Crystal record: La3AsOS2 (C2/m)

La3AsOS2 was derived from La3NOS2 (C2/m; itself a constructed crystal) by replacing N by As.

How was it computed?
r2SCAN: meta-GGA DFT (VASP), gave the structure
HSE06: hybrid DFT (VASP), at the r2SCAN geometry
PBEsol: plane-wave DFT (VASP), relaxed for itself

Computing times, on virtual CPUs of a shared Intel Xeon server
Method | k-points | One run
r2SCAN (VASP) | 6×6×3 | 4 min on 16 CPUs
PBEsol (VASP) | 6×6×3 | 4.5 min on 8 CPUs
TPSS (VASP) | 6×6×3 | 21 min on 4 CPUs
TASK (VASP) | 6×6×3 | 12 min on 4 CPUs
r2SCANh (VASP) | 3×3×2 | 7.3 min on 16 CPUs
HSE06 (VASP) | 3×3×2 | 6.9 min on 16 CPUs
One run is the wall time to compute the 14-atom cell from scratch, at fixed geometry with those k-points, plus any analysis of its bands, orbitals and charges, which differs between methods.

An atom moved by 1.1 Å as the cell relaxed, so its bonds may not be those that it was built with. The cell's proportions changed by 55% as it relaxed. The formation energy's elemental references include the S8 molecule.

Where are the atoms?
data_La3AsOS2
_symmetry_space_group_name_H-M 'C2/m'
_symmetry_Int_Tables_number 12
_cell_length_a 20.28
_cell_length_b 4.215
_cell_length_c 8.486
_cell_angle_alpha 90
_cell_angle_beta 102.79
_cell_angle_gamma 90
loop_
_atom_site_label
_atom_site_fract_x
_atom_site_fract_y
_atom_site_fract_z
As1 0.075 0 0.6853
O1 0.5397 0 0.1684
S1 0.1841 0 0.0984
S2 0.3224 0 0.5181
La1 0.0739 0 0.3321
La2 0.2277 0 0.7226
La3 0.4202 0 0.0729

What is known of its stability?
At 0 K, the machine-learned potential MACE-MPA-0+D3(BJ) finds no imaginary vibration in a supercell of 28 atoms.

What does the calculation predict?
Band gap (eV): r2SCAN gives 0.59, HSE06 gives 0.90, PBEsol gives 0.24
Formation energy (eV/atom): r2SCAN gives −2.539, PBEsol gives −2.251
Volume per atom (Å³): r2SCAN gives 25.26, PBEsol gives 24.25
Harmonic-mean electron mass (m_e): r2SCAN gives 0.628

In r2SCAN the gap is direct; the valence edge is mainly As p and La d; the conduction edge is mainly La d. TASK in the program VASP disagrees on the band gap, giving 1.20 eV.